Relaxed surfaces of La5Si3O13 (P63/m)

Miller indices refer to the conventional cell with roughly a = 9.8 Å, c = 7.3 Å. A slab's termination, or an adsorbate's site, needn't be the most stable one. Unless it was free, the lattice is the bulk crystal's, which may come from another functional.

A (0001) slab (10 La, 26 O and 6 Si atoms), relaxed in RPBE with the first 8 atoms held:
42
Lattice="9.9618 0 0 -4.9809 8.6272 0 0 0 23.0569" pbc="T T F"
O 7.005 0.773 11.022
O 2.148 2.175 11.022
O 5.79 5.68 11.022
La 0 5.751 11.476
La 4.981 2.876 11.581
O -0.809 2.948 12.035
O 2.833 6.453 12.035
O -2.024 7.854 12.035
La 4.981 2.876 8.196
O 6.855 1.097 8.415
O 2.503 2.142 8.415
O 5.584 5.388 8.415
O 0.628 3.882 9.636
O -1.933 6.142 9.636
O 1.305 7.23 9.636
O 0 0 9.693
Si 6.187 0.233 9.666
Si 2.09 3.153 9.666
Si 6.666 5.241 9.666
O 4.655 0.871 9.815
La -1.152 2.08 9.776
O 6.88 3.596 9.815
O 3.407 4.16 9.815
La 3.756 6.589 9.776
La -2.604 8.585 9.776
O 1.573 4.467 13.241
O -1.899 5.031 13.241
O 0.326 7.756 13.241
La 7.585 0.042 13.282
La 1.225 2.037 13.282
La 6.133 6.548 13.282
O 0 0 13.365
O 3.678 1.398 13.419
O 6.912 2.487 13.419
Si -1.686 3.386 13.39
O 4.352 4.743 13.419
Si 2.891 5.474 13.39
Si -1.205 8.394 13.39
O -0.605 3.238 14.641
O 2.479 6.484 14.641
O -1.874 7.532 14.641
La 0 5.751 14.861

A (0001) slab with N added as an adsorbate (10 La, 1 N, 26 O and 6 Si atoms, net moment 1 μB), relaxed in RPBE with the first 22 atoms held:
43
Lattice="9.9618 0 0 -4.9809 8.6272 0 0 0 23.0569" pbc="T T F"
La 4.981 2.876 6.946
O 6.855 1.097 7.165
O 2.503 2.142 7.165
O 5.584 5.388 7.165
O 0 0 8.443
Si 6.187 0.233 8.416
Si 2.09 3.153 8.416
O 0.628 3.882 8.386
Si 6.666 5.241 8.416
O -1.933 6.142 8.386
O 1.305 7.23 8.386
La -1.152 2.08 8.526
La 3.756 6.589 8.526
La -2.604 8.585 8.526
O 4.655 0.871 8.565
O 6.88 3.596 8.565
O 3.407 4.16 8.565
O 7.005 0.773 9.772
O 2.148 2.175 9.772
O 5.79 5.68 9.772
La 0 5.751 10.226
La 4.981 2.876 10.331
O 2.754 6.476 10.624
O -0.73 2.922 10.702
O -2.135 7.851 10.689
O 4.185 4.492 11.811
O -1.805 5.065 11.802
O 0.288 7.672 11.794
O 6.832 2.598 11.885
La 7.599 0.008 12.032
O 3.778 1.392 11.982
Si -1.714 3.399 11.979
O 1.449 4.631 11.98
Si 2.876 5.466 11.977
Si -1.204 8.378 11.976
O -0.003 0.145 12.057
La 1.233 2.105 12.058
La 5.95 6.552 12.236
O 3.158 6.585 13.147
O -0.82 3.13 13.338
O -1.956 7.704 13.288
La -1.283 5.558 14.188
N 6.685 5.387 14.398

A (0001) slab with N added as an adsorbate (10 La, 1 N, 26 O and 6 Si atoms, net moment 1 μB), relaxed in RPBE with the first 22 atoms held:
43
Lattice="9.9618 0 0 -4.9809 8.6272 0 0 0 23.0569" pbc="T T F"
La 4.981 2.876 6.946
O 6.855 1.097 7.165
O 2.503 2.142 7.165
O 5.584 5.388 7.165
O 0 0 8.443
Si 6.187 0.233 8.416
Si 2.09 3.153 8.416
O 0.628 3.882 8.386
Si 6.666 5.241 8.416
O -1.933 6.142 8.386
O 1.305 7.23 8.386
La -1.152 2.08 8.526
La 3.756 6.589 8.526
La -2.604 8.585 8.526
O 4.655 0.871 8.565
O 6.88 3.596 8.565
O 3.407 4.16 8.565
O 7.005 0.773 9.772
O 2.148 2.175 9.772
O 5.79 5.68 9.772
La 0 5.751 10.226
La 4.981 2.876 10.331
O -0.734 2.881 10.845
O 2.852 6.551 10.845
O -2.118 7.821 10.845
O 0 0 11.241
O 1.403 4.588 11.897
O -1.709 5.118 11.897
O 0.306 7.549 11.897
La 7.645 0.099 12.028
La 1.244 1.957 12.028
La 6.053 6.571 12.028
Si -1.622 3.456 12.14
Si 2.799 5.494 12.14
Si -1.176 8.304 12.14
O 3.812 1.306 12.154
O 6.925 2.648 12.154
O 4.206 4.673 12.154
N 0 0 12.773
O -0.638 3.406 13.486
O 2.35 6.371 13.486
O -1.712 7.477 13.486
La 0 5.751 13.696

A (0001) slab with N added as an adsorbate (10 La, 1 N, 26 O and 6 Si atoms, net moment 1 μB), relaxed in RPBE with the first 22 atoms held:
43
Lattice="9.9618 0 0 -4.9809 8.6272 0 0 0 23.0569" pbc="T T F"
La 4.981 2.876 6.946
O 6.855 1.097 7.165
O 2.503 2.142 7.165
O 5.584 5.388 7.165
O 0 0 8.443
Si 6.187 0.233 8.416
Si 2.09 3.153 8.416
O 0.628 3.882 8.386
Si 6.666 5.241 8.416
O -1.933 6.142 8.386
O 1.305 7.23 8.386
La -1.152 2.08 8.526
La 3.756 6.589 8.526
La -2.604 8.585 8.526
O 4.655 0.871 8.565
O 6.88 3.596 8.565
O 3.407 4.16 8.565
O 7.005 0.773 9.772
O 2.148 2.175 9.772
O 5.79 5.68 9.772
La 0 5.751 10.226
La 4.981 2.876 10.331
O -0.695 2.831 10.814
O -2.221 7.867 10.816
O 3.035 6.672 10.869
O 1.492 4.667 11.782
O 0.257 7.554 11.777
O -1.677 5.081 11.917
La 1.288 2.036 12.035
La 6.085 6.561 12.036
La 7.624 0.15 12.131
O 3.834 1.326 12.081
Si -1.541 3.428 12.147
O 4.25 4.62 12.063
Si 2.9 5.537 12.089
Si -1.21 8.324 12.08
O 0.076 0.035 12.23
O 7.009 2.608 12.2
O -0.468 3.265 13.404
O -1.8 7.541 13.41
La 0.209 5.904 13.744
N 2.626 6.223 13.695
O 1.9 7.495 14.043

A (0001) slab with N added as an adsorbate (10 La, 1 N, 26 O and 6 Si atoms, net moment 1 μB), relaxed in RPBE with the first 22 atoms held:
43
Lattice="9.9618 0 0 -4.9809 8.6272 0 0 0 23.0569" pbc="T T F"
La 4.981 2.876 6.946
O 6.855 1.097 7.165
O 2.503 2.142 7.165
O 5.584 5.388 7.165
O 0 0 8.443
Si 6.187 0.233 8.416
Si 2.09 3.153 8.416
O 0.628 3.882 8.386
Si 6.666 5.241 8.416
O -1.933 6.142 8.386
O 1.305 7.23 8.386
La -1.152 2.08 8.526
La 3.756 6.589 8.526
La -2.604 8.585 8.526
O 4.655 0.871 8.565
O 6.88 3.596 8.565
O 3.407 4.16 8.565
O 7.005 0.773 9.772
O 2.148 2.175 9.772
O 5.79 5.68 9.772
La 0 5.751 10.226
La 4.981 2.876 10.331
O -0.748 3.023 10.641
O 2.735 6.471 10.644
O -1.984 7.759 10.643
O 3.84 1.389 11.898
O 6.831 2.65 11.889
O 4.259 4.615 11.907
O 4.986 8.613 11.861
Si -1.674 3.39 12.006
O 1.482 4.566 11.981
O -1.75 5.054 11.996
Si 2.874 5.482 12.008
O 0.287 7.638 11.983
Si -1.202 8.383 12.005
La 7.615 0.032 12.065
La 1.198 2.021 12.064
La 6.146 6.565 12.066
O -0.725 2.814 13.219
O 2.834 6.583 13.231
O -2.143 7.813 13.228
La 0.037 5.806 14.114
N 0.072 5.879 16.038

A (0001) slab (10 La, 26 O and 6 Si atoms), relaxed in RPBE with the first 22 atoms held:
42
Lattice="9.9618 0 0 -4.9809 8.6272 0 0 0 23.0569" pbc="T T F"
La 4.981 2.876 6.946
O 6.855 1.097 7.165
O 2.503 2.142 7.165
O 5.584 5.388 7.165
O 0 0 8.443
Si 6.187 0.233 8.416
Si 2.09 3.153 8.416
O 0.628 3.882 8.386
Si 6.666 5.241 8.416
O -1.933 6.142 8.386
O 1.305 7.23 8.386
La -1.152 2.08 8.526
La 3.756 6.589 8.526
La -2.604 8.585 8.526
O 4.655 0.871 8.565
O 6.88 3.596 8.565
O 3.407 4.16 8.565
O 7.005 0.773 9.772
O 2.148 2.175 9.772
O 5.79 5.68 9.772
La 0 5.751 10.226
La 4.981 2.876 10.331
O -0.759 2.798 10.794
O 2.941 6.572 10.793
O -2.172 7.883 10.792
O 1.576 4.511 11.855
O -1.869 5.006 11.855
O 0.293 7.738 11.859
La 7.595 0.072 12.025
La 1.248 2.017 12.025
La 6.105 6.538 12.022
Si -1.655 3.374 12.096
Si 2.886 5.507 12.095
Si -1.228 8.371 12.096
O 0.004 0.002 12.199
O 3.694 1.375 12.16
O 6.924 2.505 12.162
O 4.327 4.739 12.158
O -0.585 3.294 13.365
O 2.428 6.474 13.365
O -1.836 7.488 13.365
La 0 5.752 13.595

A (0001) slab with H added as an adsorbate (1 H, 10 La, 26 O and 6 Si atoms, net moment 1 μB), relaxed in RPBE with the first 22 atoms held:
43
Lattice="9.9618 0 0 -4.9809 8.6272 0 0 0 23.0569" pbc="T T F"
La 4.981 2.876 6.946
O 6.855 1.097 7.165
O 2.503 2.142 7.165
O 5.584 5.388 7.165
O 0 0 8.443
Si 6.187 0.233 8.416
Si 2.09 3.153 8.416
O 0.628 3.882 8.386
Si 6.666 5.241 8.416
O -1.933 6.142 8.386
O 1.305 7.23 8.386
La -1.152 2.08 8.526
La 3.756 6.589 8.526
La -2.604 8.585 8.526
O 4.655 0.871 8.565
O 6.88 3.596 8.565
O 3.407 4.16 8.565
O 7.005 0.773 9.772
O 2.148 2.175 9.772
O 5.79 5.68 9.772
La 0 5.751 10.226
La 4.981 2.876 10.331
O -0.729 2.791 10.787
O 2.926 6.599 10.787
O -2.198 7.861 10.787
O 1.502 4.579 11.824
O -1.766 5.036 11.825
O 0.264 7.637 11.825
La 7.589 0.075 12.034
La 1.251 2.016 12.034
La 6.102 6.535 12.035
O 3.734 1.337 12.126
O 6.937 2.564 12.128
Si -1.617 3.392 12.084
O 4.272 4.725 12.126
Si 2.851 5.53 12.083
Si -1.234 8.331 12.084
O -0.001 0 12.184
O -0.568 3.275 13.362
O 2.427 6.496 13.361
O -1.86 7.482 13.361
La 0 5.751 13.821
H 0 5.756 15.948

A (0001) slab with H added as an adsorbate (1 H, 10 La, 26 O and 6 Si atoms, net moment 0.9 μB), relaxed in RPBE with the first 22 atoms held:
43
Lattice="9.9618 0 0 -4.9809 8.6272 0 0 0 23.0569" pbc="T T F"
La 4.981 2.876 6.946
O 6.855 1.097 7.165
O 2.503 2.142 7.165
O 5.584 5.388 7.165
O 0 0 8.443
Si 6.187 0.233 8.416
Si 2.09 3.153 8.416
O 0.628 3.882 8.386
Si 6.666 5.241 8.416
O -1.933 6.142 8.386
O 1.305 7.23 8.386
La -1.152 2.08 8.526
La 3.756 6.589 8.526
La -2.604 8.585 8.526
O 4.655 0.871 8.565
O 6.88 3.596 8.565
O 3.407 4.16 8.565
O 7.005 0.773 9.772
O 2.148 2.175 9.772
O 5.79 5.68 9.772
La 0 5.751 10.226
La 4.981 2.876 10.331
O 2.665 6.464 10.698
O -0.715 2.837 10.802
O -2.11 7.78 10.768
O -1.779 5.029 11.799
O 4.139 4.541 11.917
La 7.625 0.009 12.007
La 1.276 2.056 12.027
O 6.864 2.551 12.028
O 0.048 0.078 12.082
O 3.733 1.323 12.102
Si -1.695 3.358 12.052
Si 2.825 5.504 12.08
O 0.22 7.524 12.058
Si -1.251 8.321 12.087
O 1.368 4.687 12.174
La 6.004 6.495 12.165
O 3.047 6.639 13.248
O -0.775 3.245 13.424
O -2.013 7.598 13.381
La -0.688 5.643 13.825
H -2.927 5.346 14.15

A (0001) slab with H added as an adsorbate (1 H, 10 La, 26 O and 6 Si atoms, net moment 1 μB), relaxed in RPBE with the first 22 atoms held:
43
Lattice="9.9618 0 0 -4.9809 8.6272 0 0 0 23.0569" pbc="T T F"
La 4.981 2.876 6.946
O 6.855 1.097 7.165
O 2.503 2.142 7.165
O 5.584 5.388 7.165
O 0 0 8.443
Si 6.187 0.233 8.416
Si 2.09 3.153 8.416
O 0.628 3.882 8.386
Si 6.666 5.241 8.416
O -1.933 6.142 8.386
O 1.305 7.23 8.386
La -1.152 2.08 8.526
La 3.756 6.589 8.526
La -2.604 8.585 8.526
O 4.655 0.871 8.565
O 6.88 3.596 8.565
O 3.407 4.16 8.565
O 7.005 0.773 9.772
O 2.148 2.175 9.772
O 5.79 5.68 9.772
La 0 5.751 10.226
La 4.981 2.876 10.331
O -0.793 2.904 10.75
O 2.721 6.574 10.808
O -2.418 8.172 11.042
O 4.686 1.115 11.934
O 1.419 4.551 11.945
O -1.785 5.106 11.866
O 0.059 7.323 11.877
La 7.136 0.118 12.031
La 1.045 1.875 11.953
O 6.866 2.679 12.084
Si -1.681 3.454 12.064
Si 2.738 5.567 12.15
La 5.976 6.611 12.05
O 4.206 4.854 12.222
O 4.744 8.604 12.194
Si -1.31 8.458 12.322
H 2.74 0.863 13.161
O -0.685 3.275 13.379
O 2.259 6.504 13.449
O -1.715 7.332 13.583
La -0.09 5.701 13.692

A (0001) slab with C added as an adsorbate (1 C, 10 La, 26 O and 6 Si atoms), relaxed in RPBE with the first 22 atoms held:
43
Lattice="9.9618 0 0 -4.9809 8.6272 0 0 0 23.0569" pbc="T T F"
La 4.981 2.876 6.946
O 6.855 1.097 7.165
O 2.503 2.142 7.165
O 5.584 5.388 7.165
O 0 0 8.443
Si 6.187 0.233 8.416
Si 2.09 3.153 8.416
O 0.628 3.882 8.386
Si 6.666 5.241 8.416
O -1.933 6.142 8.386
O 1.305 7.23 8.386
La -1.152 2.08 8.526
La 3.756 6.589 8.526
La -2.604 8.585 8.526
O 4.655 0.871 8.565
O 6.88 3.596 8.565
O 3.407 4.16 8.565
O 7.005 0.773 9.772
O 2.148 2.175 9.772
O 5.79 5.68 9.772
La 0 5.751 10.226
La 4.981 2.876 10.331
O -0.72 2.895 10.748
O 2.931 6.579 10.738
O -2.184 7.848 10.758
O 1.454 4.632 11.807
O 0.235 7.554 11.847
O -1.678 5.103 11.919
O 3.832 1.342 12.019
La 1.24 2.06 12.043
O 6.906 2.685 12.044
O 4.216 4.591 11.972
O 0.064 0.036 12.132
Si -1.608 3.435 12.08
Si 2.873 5.539 12.075
La 6.073 6.567 12.061
Si -1.24 8.34 12.059
La 7.608 0.016 12.157
O -0.576 3.173 13.352
O -1.924 7.606 13.367
C 2.56 6.402 13.622
La 0.187 5.878 13.743
O 1.96 7.506 14.224

A (0001) slab with C added as an adsorbate (1 C, 10 La, 26 O and 6 Si atoms, net moment 1.7 μB), relaxed in RPBE with the first 22 atoms held:
43
Lattice="9.9618 0 0 -4.9809 8.6272 0 0 0 23.0569" pbc="T T F"
La 4.981 2.876 6.946
O 6.855 1.097 7.165
O 2.503 2.142 7.165
O 5.584 5.388 7.165
O 0 0 8.443
Si 6.187 0.233 8.416
Si 2.09 3.153 8.416
O 0.628 3.882 8.386
Si 6.666 5.241 8.416
O -1.933 6.142 8.386
O 1.305 7.23 8.386
La -1.152 2.08 8.526
La 3.756 6.589 8.526
La -2.604 8.585 8.526
O 4.655 0.871 8.565
O 6.88 3.596 8.565
O 3.407 4.16 8.565
O 7.005 0.773 9.772
O 2.148 2.175 9.772
O 5.79 5.68 9.772
La 0 5.751 10.226
La 4.981 2.876 10.331
O 3.185 6.693 10.831
O -2.048 7.736 10.8
O -0.731 2.808 11.038
O 1.569 4.751 11.72
O 0.35 7.628 11.91
O 6.357 2.362 12.041
La 6.139 6.533 12.044
La 7.661 0.211 12.065
O 3.668 1.295 12.134
La 1.364 2.024 12.095
O -1.482 5.137 12.054
Si 2.96 5.602 12.068
Si -1.176 8.304 12.123
O 4.323 4.721 12.185
O -4.736 8.621 12.251
Si -1.317 3.506 12.484
C 7.282 2.465 13.069
O 2.518 6.499 13.41
O -1.718 7.506 13.472
O -0.059 3.572 13.598
La 0.209 5.932 13.735

A (0001) slab (10 La, 26 O and 6 Si atoms), relaxed in RPBE with the first 22 atoms held:
42
Lattice="9.9618 0 0 -4.9809 8.6272 0 0 0 23.0569" pbc="T T F"
La 4.981 2.876 6.946
O 6.855 1.097 7.165
O 2.503 2.142 7.165
O 5.584 5.388 7.165
O 0 0 8.443
Si 6.187 0.233 8.416
Si 2.09 3.153 8.416
O 0.628 3.882 8.386
Si 6.666 5.241 8.416
O -1.933 6.142 8.386
O 1.305 7.23 8.386
La -1.152 2.08 8.526
La 3.756 6.589 8.526
La -2.604 8.585 8.526
O 4.655 0.871 8.565
O 6.88 3.596 8.565
O 3.407 4.16 8.565
O 7.005 0.773 9.772
O 2.148 2.175 9.772
O 5.79 5.68 9.772
La 0 5.751 10.226
La 4.981 2.876 10.331
O 2.518 6.103 10.493
O -0.704 3.139 10.667
O -2.155 7.801 10.733
O 6.797 2.782 11.83
O 0.263 7.656 11.782
O 4.232 4.526 11.886
O 3.762 1.39 11.966
Si -1.673 3.428 12.028
Si -1.232 8.393 12.003
La 1.202 2.078 12.058
Si 2.916 5.556 12.053
La 6.109 6.51 12.079
O -4.857 8.591 12.088
O -1.667 5.077 12.163
La 7.664 0.262 12.433
O 1.458 4.689 12.419
O -0.89 2.539 13.178
O -1.85 7.701 13.369
La 0.327 6.483 13.902
O 1.608 8.099 14.233
